Relaxed crystal structures

Li3Cu3As2S8 (P-4), relaxed in r2SCAN:
{"group": "P-4", "cell": {"a": 5.378, "c": 10.512}, "sites": [["Cu", "1a", 0, 0, 0], ["Cu", "2g", 0, 0.5, 0.249], ["Li", "1d", 0.5, 0.5, 0.5], ["Li", "2g", 0, 0.5, 0.7519], ["As", "1b", 0, 0, 0.5], ["As", "1c", 0.5, 0.5, 0], ["S", "4h", 0.2495, 0.2673, 0.1206], ["S", "4h", 0.7596, 0.7754, 0.6246]]}

NaCu2AsS4 (Pmn21), relaxed in r2SCAN:
{"group": "Pmn2_1", "cell": {"a": 8.137, "b": 6.381, "c": 6.249}, "sites": [["Na", "2a", 0, 0.165, 0.985], ["Cu", "4b", 0.2485, 0.3214, 0.4932], ["As", "2a", 0, 0.8107, 0.4944], ["S", "2a", 0, 0.1539, 0.4249], ["S", "2a", 0, 0.757, 0.8466], ["S", "4b", 0.2167, 0.654, 0.3566]]}

Cu3Mo3AsS3 (R-3), relaxed in r2SCAN:
{"group": "R-3", "cell": {"a": 10.218, "c": 10.226}, "sites": [["Mo", "18f", 0.0115, 0.1554, 0.3929], ["S", "18f", 0.2906, 0.2734, 0.4058], ["As", "6c", 0, 0, 0.1816], ["Cu", "18f", 0.238, 0.1192, 0.071]]}

CuNb2AsS2 (R3m), relaxed in r2SCAN:
{"group": "R3m", "cell": {"a": 3.408, "c": 30.23}, "sites": [["As", "3a", 0, 0, 0], ["S", "3a", 0, 0, 0.11], ["S", "3a", 0, 0, 0.8917], ["Nb", "3a", 0, 0, 0.3893], ["Nb", "3a", 0, 0, 0.2757], ["Cu", "3a", 0, 0, 0.8194]]}

CuNb2AsS2 (P-3m1), relaxed in r2SCAN:
{"group": "P-3m1", "cell": {"a": 3.385, "c": 10.877}, "sites": [["As", "1a", 0, 0, 0], ["Nb", "2d", "1/3", "2/3", 0.1627], ["S", "2c", 0, 0, 0.3033], ["Cu", "1b", 0, 0, 0.5]]}

CuSc2AsS2 (R3m), relaxed in r2SCAN:
{"group": "R3m", "cell": {"a": 3.787, "c": 27.468}, "sites": [["As", "3a", 0, 0, 0], ["Cu", "3a", 0, 0, 0.142], ["S", "3a", 0, 0, 0.2243], ["S", "3a", 0, 0, 0.7791], ["Sc", "3a", 0, 0, 0.391], ["Sc", "3a", 0, 0, 0.6051]]}

CuSc2AsS2 (R3m), relaxed in HSEsol:
{"group": "R3m", "cell": {"a": 3.756, "c": 27.318}, "sites": [["As", "3a", 0, 0, 0], ["Cu", "3a", 0, 0, 0.1424], ["S", "3a", 0, 0, 0.2248], ["S", "3a", 0, 0, 0.778], ["Sc", "3a", 0, 0, 0.3908], ["Sc", "3a", 0, 0, 0.6053]]}

LaCu3Mo6As2S6 (R-3), relaxed in r2SCAN:
{"group": "R-3", "cell": {"a": 9.369, "c": 12.116}, "sites": [["La", "3a", 0, 0, 0], ["Cu", "9d", 0.5, 0, 0.5], ["Mo", "18f", 0.0157, 0.1719, 0.4097], ["S", "18f", 0.3197, 0.2836, 0.4053], ["As", "6c", 0, 0, 0.2404]]}

Re3Cu3As4 (R-3), relaxed in r2SCAN:
{"group": "R-3", "cell": {"a": 10.407, "c": 10.164}, "sites": [["Re", "18f", 0.0049, 0.1495, 0.39], ["As", "18f", 0.2898, 0.2851, 0.4106], ["As", "6c", 0, 0, 0.1835], ["Cu", "18f", 0.2393, 0.1152, 0.0699]]}
